Relaxed structures from a DFT study of interstitial H in amorphous In-Ga-Zn oxide (In:Ga:Zn = 4:1:1)

They can include metastable forms and reference structures, such as a clean host or a free molecule. Learned potentials proposed many of the starting structures, and made any amorphous part.

A periodic cell (Ga12HIn48O102Zn12, charge -1), relaxed in r2SCAN:
175
Lattice="13.0452 0 0 0 13.0452 0 0 0 13.0452" pbc="T T T"
O 3.311 8.398 0.137
O 9.59 2.444 0.318
O 9.887 5.43 0.324
Ga 2.477 12.685 0.284
O 5.395 5.976 0.406
In 12.639 11.491 0.441
O 7.66 8.005 0.537
O 0.882 9.697 0.452
O 7.021 3.423 0.59
O 12.375 4.305 0.575
O 0.343 6.874 0.618
In 6.573 12.094 0.749
O 6.048 9.945 0.759
O 8.547 11.133 0.756
O 2.564 1.402 0.877
O 10.921 8.237 1.033
Zn 10.644 0.981 1.251
In 4.086 10.107 1.289
O 12.61 1.648 1.434
In 4.374 4.361 1.408
O 2.307 4.519 1.387
In 11.506 6.199 1.538
In 8.792 4.107 1.577
O 7.489 0.769 1.68
O 4.606 12.173 1.689
Zn 6.525 6.818 1.808
In 1.647 8.086 1.815
O 1.533 12.16 1.868
In 7.965 9.579 2.014
Ga 12.404 3.364 2.227
O 11.928 11.115 2.41
Ga 6.463 2.066 2.537
O 4.751 2.678 2.584
O 10.624 3.651 2.643
In 1.363 1.073 2.677
O 7.96 5.714 2.683
O 2.949 9.528 2.874
O 12.889 5.273 2.999
In 11.342 9.066 2.976
Zn 0.917 10.713 2.971
O 10.105 0.676 3.09
Ga 1.673 4.905 3.092
O 5.328 5.452 3.103
O 2.437 6.67 3.114
O 7.019 11.188 3.21
O 7.744 3.219 3.322
O 6.859 8.216 3.254
O 0.781 2.967 3.431
O 10.752 6.899 3.406
O 0.335 8.82 3.366
O 9.337 9.243 3.592
In 4.521 12.745 3.608
In 8.219 12.873 3.679
O 6.186 0.834 4.032
Ga 6.781 4.725 4.084
In 8.742 7.09 4.084
In 11.397 12.301 4.138
O 0.11 0.344 4.299
O 2.992 0.922 4.337
In 9.742 2.787 4.305
In 4.024 6.37 4.424
O 2.792 4.503 4.526
Zn 3.865 2.851 4.589
In 6.134 9.705 4.551
In 11.891 5.739 4.795
Ga 3.08 9.692 4.756
O 1.534 10.937 4.832
O 4.431 11.045 4.834
O 11.564 10.252 5.023
O 4.532 8.34 5.051
Zn 13.043 2.386 5.232
O 9.532 12.027 5.191
O 8.44 1.406 5.282
O 5.783 3.502 5.282
O 10.121 4.678 5.286
O 7.244 6.037 5.322
O 11.147 2.062 5.67
In 9.556 9.952 5.668
In 1.627 12.834 5.712
In 0.249 9.286 5.751
O 12.249 7.479 5.885
In 6.546 1.595 6.026
O 12.963 4.297 6.012
O 9.224 7.809 6.052
O 7.461 10.07 6.102
O 2.261 8.903 6.247
O 4.215 5.893 6.531
O 6.042 12.663 6.625
O 0.972 1.481 6.724
O 3.45 3.146 6.747
In 1.973 4.736 6.654
In 9.777 0.782 6.798
H 1.588 6.435 6.842
Zn 4.416 11.729 6.8
In 10.981 3.83 7.069
In 7.64 6.935 7.179
In 3.968 7.852 7.248
O 11.624 12.873 7.19
In 5.315 4.265 7.259
Ga 7.271 11.456 7.286
In 10.895 7.597 7.417
O 2.667 12.189 7.446
O 4.473 9.948 7.582
O 9.341 2.657 7.778
O 0.022 10.134 7.829
O 6.413 2.542 7.873
O 10.149 9.616 7.891
O 8.57 12.582 7.949
O 10.324 5.643 8.024
Ga 12.745 1.075 8.119
Zn 2.697 2.039 8.097
O 5.872 7.651 8.288
O 7.024 5.226 8.382
In 2.481 10.231 8.402
O 12.107 2.771 8.49
In 11.356 11.318 8.566
O 12.415 7.356 8.893
O 2.63 8.055 8.893
O 7.213 10.462 8.92
O 1.902 4.568 8.983
O 8.411 7.66 9.05
In 8.397 3.792 9.178
O 1.301 1.462 9.272
Zn 5.485 9.469 9.275
O 4.146 2.657 9.436
Ga 8.805 9.444 9.423
Ga 5.81 1.923 9.525
Zn 0.046 9.13 9.473
O 5.949 0.119 9.631
In 1.332 6.562 9.673
O 12.226 12.921 9.726
Ga 6.645 6.731 9.823
In 11.092 5.961 9.947
In 0.323 3.3 10.042
O 9.723 11.098 10.023
In 7.877 12.334 9.999
O 1.315 10.794 10.117
O 3.959 10.331 10.221
In 1.297 12.823 10.438
O 9.959 4.266 10.492
O 5.114 5.616 10.491
O 7.035 2.889 10.642
In 3.373 4.15 10.64
O 12.874 5.229 10.824
O 0.844 8.241 11.002
O 5.875 8.254 11.026
In 4.776 12.085 11.079
O 8.96 0.573 11.199
Zn 11.012 0.615 11.176
O 7.71 5.958 11.196
O 3.196 0.37 11.405
O 2.577 5.991 11.448
O 10.842 7.393 11.365
O 8.598 9.2 11.386
O 12.113 2.213 11.489
O 6.684 11.235 11.613
O 1.648 3.265 11.725
In 2.275 9.659 11.682
O 11.75 10.306 11.923
In 6.351 4.561 11.967
In 4.347 7.054 11.959
Ga 6.879 9.362 12.179
In 9.813 10.944 12.177
In 10.852 3.709 12.255
In 9.065 7.164 12.328
O 4.474 3.559 12.416
O 0.78 12.879 12.438
O 5.832 0.664 12.514
In 7.748 1.694 12.511
In 12.355 8.401 12.486
Zn 4.113 1.693 12.658
In 1.114 5.109 12.743
O 3.337 11.174 12.709
Zn 0.64 1.874 12.798
O 10.938 12.686 12.921

A periodic cell (Ga12HIn48O102Zn12, charge -1), relaxed in HSE06:
175
Lattice="13.0452 0 0 0 13.0452 0 0 0 13.0452" pbc="T T T"
O 3.306 8.409 0.102
O 9.595 2.445 0.319
O 9.887 5.433 0.336
Ga 2.474 12.674 0.32
O 5.401 5.981 0.406
O 0.858 9.696 0.449
O 7.063 3.448 0.542
O 7.691 8.007 0.513
In 12.603 11.479 0.46
O 12.37 4.308 0.593
O 0.345 6.874 0.604
O 6.065 9.937 0.745
O 8.545 11.117 0.724
In 6.598 12.092 0.757
O 2.563 1.387 0.915
O 10.963 8.227 1.048
Zn 10.633 0.983 1.266
In 4.11 10.1 1.257
In 4.377 4.38 1.414
O 2.31 4.504 1.393
O 12.603 1.653 1.456
In 11.51 6.205 1.536
In 8.797 4.104 1.582
O 7.495 0.77 1.692
O 4.64 12.155 1.684
Zn 6.552 6.824 1.795
In 1.63 8.096 1.803
O 1.574 12.16 1.925
In 8.011 9.571 1.99
Ga 12.393 3.366 2.247
O 11.943 11.114 2.429
Ga 6.47 2.047 2.566
O 4.774 2.692 2.564
In 1.337 1.067 2.697
O 10.609 3.622 2.661
O 7.956 5.702 2.688
O 2.957 9.522 2.814
O 12.886 5.271 3.009
In 11.36 9.058 2.976
Zn 0.923 10.726 3.018
O 10.104 0.648 3.106
Ga 1.671 4.922 3.084
O 5.308 5.467 3.11
O 2.455 6.668 3.054
O 6.919 8.223 3.232
O 7.078 11.178 3.186
O 7.74 3.221 3.325
O 0.337 8.825 3.348
O 10.743 6.877 3.405
O 0.755 2.95 3.453
O 9.37 9.243 3.582
In 4.489 12.758 3.578
In 8.231 12.864 3.695
O 6.173 0.811 4.036
Ga 6.766 4.735 4.066
In 8.744 7.09 4.079
In 11.39 12.283 4.15
O 0.111 0.296 4.318
O 2.988 0.923 4.344
In 9.731 2.791 4.331
In 4.001 6.417 4.407
O 2.764 4.529 4.532
In 6.179 9.722 4.511
Zn 3.849 2.877 4.578
Ga 3.115 9.633 4.684
In 11.883 5.73 4.798
O 4.446 11.035 4.765
O 1.586 10.899 4.89
O 4.62 8.359 4.99
O 11.587 10.237 5.035
O 9.541 12.014 5.202
O 8.431 1.401 5.296
Zn 13.034 2.374 5.261
O 5.764 3.494 5.256
O 10.141 4.662 5.308
O 7.255 6.026 5.316
O 11.129 2.062 5.691
In 0.277 9.245 5.742
In 9.578 9.939 5.659
In 1.631 12.819 5.722
O 12.21 7.472 5.884
O 2.244 8.582 5.934
In 6.531 1.588 6.017
O 12.957 4.298 6.022
O 9.193 7.814 6.055
O 7.48 10.097 6.077
O 4.212 5.93 6.495
O 6.037 12.662 6.621
O 0.956 1.445 6.74
In 1.955 4.727 6.655
Zn 4.419 11.697 6.705
In 9.767 0.811 6.831
O 3.428 3.183 6.773
H 1.57 6.382 7.025
In 10.983 3.828 7.09
In 5.311 4.296 7.201
In 7.562 6.976 7.152
In 3.857 7.864 7.218
Ga 7.291 11.481 7.26
O 11.585 12.886 7.252
In 10.867 7.564 7.415
O 2.717 12.23 7.438
O 4.384 9.924 7.521
O 6.342 2.557 7.829
O 9.329 2.691 7.807
O 0.066 10.161 7.801
O 10.175 9.589 7.91
O 8.541 12.626 7.953
Ga 12.742 1.072 8.146
Zn 2.72 2.043 8.137
O 10.313 5.63 8.06
O 5.785 7.655 8.274
O 6.999 5.247 8.354
O 12.12 2.778 8.505
In 2.589 10.384 8.549
In 11.394 11.294 8.583
O 2.478 8.148 8.822
O 12.431 7.288 8.859
O 7.214 10.481 8.887
O 1.913 4.545 9.042
O 8.325 7.69 9.011
In 8.417 3.876 9.188
Zn 5.499 9.473 9.222
O 1.296 1.458 9.293
Zn 0.205 9.021 9.312
Ga 8.797 9.454 9.404
Ga 5.822 1.955 9.506
O 4.132 2.62 9.499
O 5.966 0.156 9.657
In 1.346 6.526 9.692
Ga 6.612 6.748 9.806
O 12.24 12.906 9.753
In 11.132 5.948 9.957
O 9.722 11.109 10.001
In 7.872 12.347 9.988
In 0.33 3.292 10.066
O 4.03 10.393 10.195
O 1.35 10.846 10.174
O 9.972 4.289 10.52
O 5.103 5.622 10.503
In 1.275 12.864 10.507
O 7.049 2.92 10.61
In 3.373 4.136 10.669
O 12.889 5.221 10.842
O 0.828 8.249 10.984
O 5.866 8.253 11.027
In 4.797 12.13 11.099
O 8.945 0.561 11.214
Zn 11.008 0.619 11.192
O 7.698 5.955 11.157
O 10.827 7.377 11.359
O 8.595 9.203 11.353
O 3.19 0.364 11.456
O 12.113 2.22 11.505
O 2.584 5.991 11.46
O 6.689 11.246 11.605
In 2.204 9.672 11.742
O 1.642 3.267 11.755
In 6.349 4.565 11.953
In 4.354 7.053 11.97
O 11.712 10.3 11.981
In 9.796 10.963 12.147
Ga 6.886 9.373 12.157
In 10.854 3.709 12.275
In 9.046 7.136 12.291
O 4.481 3.564 12.435
O 5.849 0.667 12.536
In 7.75 1.707 12.504
In 12.334 8.395 12.46
O 0.77 12.868 12.498
Zn 4.115 1.696 12.7
O 3.323 11.167 12.713
Zn 0.638 1.88 12.835
In 1.116 5.107 12.759
O 10.926 12.685 12.931

A periodic cell (Ga12HIn48O102Zn12, charge -1), relaxed in r2SCAN:
175
Lattice="13.0452 0 0 0 13.0452 0 0 0 13.0452" pbc="T T T"
O 3.246 8.398 0.131
O 9.887 5.43 0.335
O 9.598 2.447 0.362
Ga 2.608 12.635 0.369
O 5.395 6.016 0.466
O 7.641 8.039 0.498
O 0.82 9.668 0.548
In 12.633 11.506 0.534
O 7.032 3.433 0.631
O 12.366 4.275 0.606
O 0.309 6.858 0.619
O 8.544 11.156 0.717
In 6.573 12.118 0.74
O 6.033 9.981 0.757
O 2.571 1.383 0.927
O 10.866 8.211 1.035
Zn 10.622 0.969 1.294
In 4.064 10.075 1.29
O 2.246 4.324 1.397
O 12.611 1.627 1.456
In 4.328 4.442 1.473
In 8.785 4.135 1.614
In 11.497 6.184 1.554
O 4.514 12.215 1.57
O 7.492 0.787 1.702
In 1.638 8.038 1.848
Zn 6.496 6.859 1.855
O 1.62 12.089 1.95
In 8.022 9.596 1.974
Ga 12.367 3.33 2.252
Ga 6.475 2.112 2.53
O 11.943 11.088 2.464
O 4.754 2.718 2.6
In 1.344 1.037 2.683
O 10.601 3.659 2.689
O 7.919 5.731 2.695
O 2.507 6.514 2.918
O 2.967 9.476 2.916
O 12.882 5.248 3.016
In 11.35 9.061 2.974
O 10.116 0.664 3.132
Ga 1.649 4.811 3.092
Zn 1.077 10.623 3.068
O 7.04 11.228 3.135
O 5.228 5.505 3.2
O 6.932 8.247 3.208
O 7.719 3.26 3.381
O 10.749 6.892 3.422
O 0.325 8.771 3.385
O 0.716 2.917 3.483
In 4.512 12.776 3.513
O 9.356 9.264 3.594
In 8.217 12.894 3.695
O 6.164 0.862 4.028
Ga 6.691 4.766 4.128
In 8.735 7.104 4.086
In 11.37 12.236 4.175
O 0.11 0.226 4.28
O 2.954 0.883 4.282
In 9.71 2.823 4.359
In 3.832 6.455 4.517
In 6.181 9.736 4.478
Zn 3.9 2.852 4.573
O 2.706 4.463 4.582
O 4.492 11.067 4.683
In 11.909 5.735 4.8
O 4.723 8.297 5.035
Ga 3.226 9.547 4.968
O 1.639 10.749 5.034
O 11.598 10.188 5.068
Zn 13.018 2.355 5.239
O 9.509 11.995 5.214
O 8.441 1.407 5.311
O 5.739 3.557 5.344
O 10.175 4.691 5.35
O 7.235 6.081 5.321
In 1.628 12.77 5.636
O 11.152 2.095 5.691
O 2.213 8.058 5.699
In 0.312 9.12 5.716
In 9.585 9.922 5.686
In 6.525 1.639 6.019
O 12.194 7.417 5.957
O 0 4.36 6.09
O 9.175 7.817 6.079
O 7.461 10.073 6.096
O 3.875 5.746 6.637
O 6.07 12.68 6.632
O 0.903 1.403 6.684
O 3.491 2.85 6.684
In 2.022 4.415 6.709
Zn 4.469 11.713 6.654
In 9.781 0.849 6.856
O 3.772 9.926 6.945
In 11.023 3.843 7.125
In 7.416 7.098 7.116
Ga 7.343 11.504 7.241
O 11.583 12.864 7.232
In 5.185 4.188 7.417
In 3.622 7.752 7.432
O 2.843 12.562 7.389
In 10.805 7.512 7.46
Zn 2.704 1.537 7.828
O 6.568 2.601 7.848
O 9.37 2.724 7.824
O 0.108 10.243 7.777
O 10.185 9.55 7.963
O 8.592 12.626 7.963
Ga 12.738 1.027 8.147
O 10.226 5.59 8.144
O 5.645 7.791 8.246
O 6.917 5.351 8.383
O 12.115 2.724 8.516
In 2.46 10.609 8.45
In 11.407 11.282 8.6
O 12.466 7.213 8.822
O 2.174 8.504 8.765
O 1.776 4.479 8.861
O 7.247 10.514 8.876
H 3.22 6.42 8.981
O 8.198 7.743 9.001
In 8.46 4.016 9.141
O 1.363 1.407 9.232
Zn 0.236 8.972 9.225
O 4.399 3.034 9.28
Zn 5.571 9.494 9.252
Ga 8.809 9.469 9.43
Ga 5.961 2.08 9.521
O 6.029 0.29 9.673
In 1.444 6.539 9.712
O 4.221 10.745 9.667
Ga 6.607 6.774 9.826
O 12.25 12.915 9.765
In 0.38 3.254 10.026
In 11.203 5.923 10
O 9.746 11.127 10.013
In 7.897 12.378 9.988
O 1.406 10.914 10.236
O 10.023 4.269 10.535
O 5.146 5.692 10.588
In 1.284 12.923 10.584
O 7.156 3.004 10.672
In 3.41 4.179 10.654
O 12.967 5.201 10.863
O 0.761 8.228 11
O 5.816 8.345 11.017
In 4.819 12.203 11.026
Zn 11.035 0.626 11.203
O 7.731 5.994 11.174
O 8.992 0.549 11.25
O 10.804 7.425 11.306
O 8.595 9.231 11.362
O 3.239 0.434 11.48
O 12.186 2.192 11.52
O 2.591 5.961 11.535
O 6.678 11.276 11.592
O 1.713 3.233 11.698
In 2.033 9.668 11.828
In 6.384 4.604 12.016
In 4.351 7.082 12.012
O 11.753 10.332 12.018
Ga 6.881 9.405 12.174
In 9.825 11.005 12.157
In 10.871 3.665 12.283
In 9.066 7.173 12.336
O 5.86 0.719 12.542
In 7.772 1.727 12.51
O 4.496 3.608 12.456
In 12.28 8.387 12.481
O 3.363 11.1 12.602
O 0.848 12.85 12.578
Zn 4.132 1.751 12.741
In 1.109 5.068 12.775
Zn 0.714 1.871 12.857
O 10.964 12.712 12.955

A periodic cell (Ga12HIn48O102Zn12, charge -1), relaxed in HSE06:
175
Lattice="13.0452 0 0 0 13.0452 0 0 0 13.0452" pbc="T T T"
O 3.251 8.404 0.117
O 9.598 2.45 0.35
Ga 2.578 12.635 0.347
O 9.889 5.431 0.36
O 5.393 6.015 0.473
O 7.665 8.049 0.499
O 0.817 9.662 0.547
In 12.623 11.499 0.529
O 7.061 3.453 0.599
O 12.366 4.277 0.608
O 0.322 6.849 0.626
O 8.524 11.132 0.688
In 6.575 12.118 0.739
O 6.03 9.98 0.751
O 2.56 1.37 0.928
O 10.906 8.194 1.052
Zn 10.614 0.969 1.287
In 4.065 10.082 1.275
O 2.265 4.359 1.405
O 12.606 1.632 1.452
In 4.342 4.439 1.472
In 8.784 4.131 1.62
In 11.505 6.183 1.56
O 4.533 12.203 1.582
O 7.484 0.779 1.721
In 1.638 8.041 1.85
Zn 6.517 6.86 1.851
O 1.591 12.094 1.926
In 8.02 9.6 1.977
Ga 12.359 3.327 2.255
O 11.933 11.072 2.45
Ga 6.48 2.093 2.563
O 4.77 2.722 2.591
In 1.323 1.026 2.677
O 10.588 3.621 2.692
O 7.918 5.722 2.708
O 2.962 9.488 2.89
O 12.871 5.229 3.025
O 2.477 6.534 2.954
In 11.356 9.05 2.97
O 10.11 0.628 3.121
Ga 1.645 4.823 3.094
Zn 1.084 10.618 3.053
O 7.062 11.215 3.144
O 5.217 5.498 3.212
O 6.944 8.252 3.213
O 7.715 3.261 3.386
O 10.746 6.873 3.428
O 0.322 8.769 3.38
O 0.704 2.899 3.481
In 4.503 12.769 3.511
O 9.367 9.247 3.577
In 8.224 12.881 3.698
O 6.153 0.847 4.041
Ga 6.686 4.769 4.133
In 8.736 7.102 4.086
In 11.359 12.215 4.151
O 0.096 0.197 4.268
O 2.94 0.858 4.269
In 9.707 2.829 4.375
In 3.827 6.454 4.515
In 6.182 9.733 4.476
Zn 3.894 2.869 4.575
O 2.693 4.469 4.585
O 4.499 11.062 4.671
In 11.91 5.733 4.806
O 4.71 8.3 4.992
Ga 3.225 9.545 4.966
O 1.638 10.74 5.023
O 11.591 10.174 5.063
O 9.513 11.976 5.195
O 8.443 1.404 5.312
Zn 13.01 2.359 5.251
O 5.733 3.547 5.346
O 7.249 6.076 5.327
O 10.196 4.68 5.36
In 1.611 12.751 5.615
O 11.139 2.103 5.705
O 2.209 8.072 5.716
In 0.31 9.118 5.702
In 9.578 9.912 5.661
In 6.528 1.629 6.016
O 12.204 7.413 5.955
O 0.01 4.362 6.095
O 9.174 7.819 6.081
O 7.465 10.092 6.078
O 3.874 5.748 6.635
Zn 4.466 11.714 6.638
O 6.068 12.681 6.641
O 0.873 1.357 6.682
O 3.463 2.859 6.694
In 2.022 4.434 6.722
In 9.767 0.881 6.879
O 3.782 9.92 6.934
In 11.029 3.851 7.136
In 7.428 7.074 7.127
Ga 7.349 11.512 7.234
O 11.537 12.881 7.267
In 5.175 4.178 7.415
In 3.616 7.755 7.433
O 2.826 12.545 7.36
In 10.824 7.524 7.453
Zn 2.655 1.514 7.788
O 6.546 2.593 7.824
O 9.371 2.755 7.844
O 0.089 10.245 7.781
O 10.186 9.539 7.976
O 8.576 12.65 7.962
O 10.263 5.611 8.148
Ga 12.72 1.022 8.163
O 5.638 7.782 8.238
O 6.929 5.344 8.392
O 12.123 2.729 8.516
In 2.5 10.61 8.456
In 11.4 11.279 8.592
O 12.48 7.22 8.825
O 2.211 8.525 8.785
O 1.769 4.475 8.862
O 7.261 10.524 8.867
H 3.179 6.406 8.968
O 8.175 7.751 8.999
O 1.356 1.4 9.237
In 8.479 4.041 9.168
Zn 0.269 8.97 9.213
O 4.439 3.098 9.292
Zn 5.59 9.492 9.255
Ga 8.807 9.473 9.424
Ga 5.976 2.106 9.513
O 4.265 10.79 9.629
O 6.044 0.323 9.703
In 1.443 6.536 9.729
Ga 6.603 6.78 9.829
O 12.258 12.901 9.766
In 0.384 3.259 10.025
In 11.227 5.94 10.002
O 9.747 11.136 10.013
In 7.898 12.386 9.985
O 1.451 10.917 10.235
O 10.035 4.308 10.55
O 5.146 5.711 10.604
In 1.285 12.914 10.574
O 7.17 3.025 10.663
In 3.411 4.187 10.667
O 12.981 5.206 10.857
O 0.765 8.233 11.007
O 5.819 8.351 11.027
In 4.828 12.217 11.018
O 8.979 0.564 11.241
Zn 11.035 0.626 11.205
O 7.722 6.002 11.183
O 10.81 7.402 11.336
O 8.598 9.233 11.352
O 3.241 0.419 11.489
O 12.174 2.21 11.512
O 2.599 5.957 11.544
O 6.67 11.282 11.584
O 1.709 3.243 11.696
In 2.023 9.668 11.841
In 6.38 4.61 12.01
In 4.356 7.084 12.023
O 11.739 10.311 12.045
In 9.824 10.993 12.15
Ga 6.892 9.417 12.173
In 10.867 3.674 12.29
In 9.063 7.158 12.334
In 7.772 1.739 12.501
O 4.501 3.605 12.458
In 12.288 8.376 12.488
O 5.877 0.723 12.558
O 3.346 11.1 12.609
O 0.829 12.846 12.556
Zn 4.138 1.743 12.759
Zn 0.696 1.87 12.849
In 1.113 5.067 12.778
O 10.955 12.697 12.949

A periodic cell (Ga12HIn48O102Zn12, charge -1), relaxed in r2SCAN:
175
Lattice="13.0452 0 0 0 13.0452 0 0 0 13.0452" pbc="T T T"
O 3.239 8.428 0.128
O 9.584 2.443 0.377
O 9.885 5.419 0.362
Ga 2.587 12.645 0.375
O 5.369 6.044 0.495
O 7.63 8.094 0.541
O 0.789 9.675 0.53
In 12.615 11.532 0.516
O 12.362 4.252 0.627
O 0.291 6.856 0.59
O 7.026 3.456 0.671
In 6.546 12.172 0.741
O 6.033 10.039 0.77
O 8.518 11.231 0.764
O 2.566 1.385 0.934
O 10.83 8.177 1.029
Zn 10.609 0.984 1.319
In 4.071 10.106 1.314
O 2.238 4.279 1.411
O 12.611 1.611 1.48
In 4.323 4.471 1.53
In 11.503 6.17 1.566
O 4.512 12.239 1.627
In 8.771 4.14 1.657
O 7.438 0.807 1.779
In 1.633 8.043 1.807
Zn 6.474 6.894 1.879
O 1.578 12.085 1.924
In 7.976 9.658 2.016
Ga 12.367 3.313 2.274
O 11.919 11.078 2.449
Ga 6.451 2.13 2.635
In 1.356 1.03 2.708
O 4.734 2.758 2.701
O 10.598 3.635 2.706
O 7.904 5.758 2.712
O 2.53 6.501 2.817
O 2.976 9.465 2.917
O 12.875 5.243 3.03
In 11.313 9.053 2.957
Zn 1.023 10.621 3.035
Ga 1.639 4.815 3.091
O 10.091 0.664 3.152
O 5.215 5.552 3.243
O 6.886 8.284 3.222
O 0.296 8.745 3.331
O 7.02 11.227 3.254
O 7.702 3.291 3.448
O 10.746 6.88 3.438
O 0.718 2.912 3.508
O 9.337 9.274 3.609
In 4.519 12.783 3.585
In 8.192 12.899 3.74
O 6.151 0.873 4.145
In 8.726 7.15 4.085
Ga 6.692 4.839 4.174
In 11.368 12.222 4.17
O 0.114 0.183 4.277
O 2.924 0.867 4.303
In 9.732 2.755 4.372
In 3.755 6.503 4.504
O 2.685 4.555 4.604
In 6.186 9.721 4.575
Zn 3.876 2.912 4.665
In 11.874 5.686 4.816
O 4.485 11.074 4.762
Ga 3.197 9.57 4.942
O 1.593 10.703 4.979
O 4.714 8.289 5.127
O 11.605 10.146 5.066
O 9.534 11.978 5.232
O 8.419 1.399 5.346
Zn 13.021 2.302 5.256
O 7.243 6.17 5.345
O 5.742 3.666 5.428
O 10.177 4.604 5.378
O 2.214 7.998 5.582
In 0.313 9.037 5.629
In 1.634 12.697 5.641
O 11.154 1.988 5.708
In 9.615 9.906 5.752
O 12.27 7.323 6.007
In 6.557 1.803 6.093
O 13.031 4.317 6.113
O 9.294 7.764 6.081
O 7.52 9.769 6.197
O 0.913 1.335 6.675
O 3.415 2.965 6.702
In 1.978 4.486 6.751
O 3.816 5.781 6.773
Zn 4.612 11.667 6.78
In 9.719 0.682 6.867
O 3.612 9.888 6.938
O 5.026 0.684 7.018
In 11.025 3.735 7.135
In 7.45 7.237 7.12
In 3.722 7.814 7.319
Ga 6.95 11.226 7.298
O 11.561 12.801 7.298
O 2.752 12.423 7.422
In 5.175 4.262 7.497
In 10.832 7.435 7.476
Zn 2.837 1.426 7.724
O 0.218 10.137 7.782
O 8.172 12.617 7.766
H 5.403 0.48 7.905
O 9.446 2.556 7.899
O 6.709 2.774 7.981
O 10.282 9.504 8.021
Ga 12.777 1.002 8.141
O 10.225 5.493 8.144
O 5.659 7.817 8.291
O 6.946 5.428 8.4
O 12.201 2.716 8.519
In 2.411 10.548 8.467
In 11.515 11.22 8.668
O 2.303 8.097 8.848
O 1.875 4.646 8.944
O 12.413 7.15 8.883
O 8.271 7.731 9.034
O 7.283 10.414 9.006
In 8.432 3.949 9.052
O 1.454 1.437 9.2
Zn 0.258 8.868 9.192
O 4.42 3.092 9.294
Zn 5.565 9.48 9.364
Ga 8.879 9.456 9.481
O 5.963 0.341 9.617
Ga 5.973 2.158 9.593
O 4.155 10.683 9.734
In 1.284 6.49 9.844
Ga 6.66 6.775 9.841
O 12.323 12.917 9.775
In 7.872 12.387 9.878
In 0.434 3.235 10.034
In 11.089 5.864 10.035
O 9.763 11.191 9.961
O 1.388 10.902 10.241
O 9.921 4.216 10.561
O 5.123 5.727 10.581
In 1.357 12.944 10.55
In 3.43 4.189 10.705
O 7.155 3.026 10.755
O 12.882 5.138 10.906
O 0.721 8.274 11.003
In 4.812 12.2 11.027
O 5.835 8.363 11.072
Zn 11.048 0.639 11.18
O 8.957 0.484 11.252
O 7.706 6.067 11.27
O 10.781 7.409 11.313
O 8.636 9.293 11.419
O 3.262 0.455 11.479
O 12.188 2.201 11.519
O 2.571 5.987 11.531
O 6.669 11.315 11.589
O 1.727 3.236 11.717
In 2.035 9.689 11.838
In 4.354 7.11 12.022
O 11.672 10.359 12.044
In 6.391 4.646 12.066
In 9.759 11.129 12.146
Ga 6.901 9.445 12.197
In 10.859 3.663 12.291
In 9.082 7.218 12.427
O 5.858 0.753 12.536
In 7.771 1.75 12.518
O 4.5 3.633 12.5
In 12.235 8.418 12.478
O 0.854 12.853 12.54
O 3.364 11.126 12.625
Zn 4.131 1.768 12.77
In 1.104 5.045 12.809
Zn 0.687 1.853 12.867
O 10.966 12.766 12.953
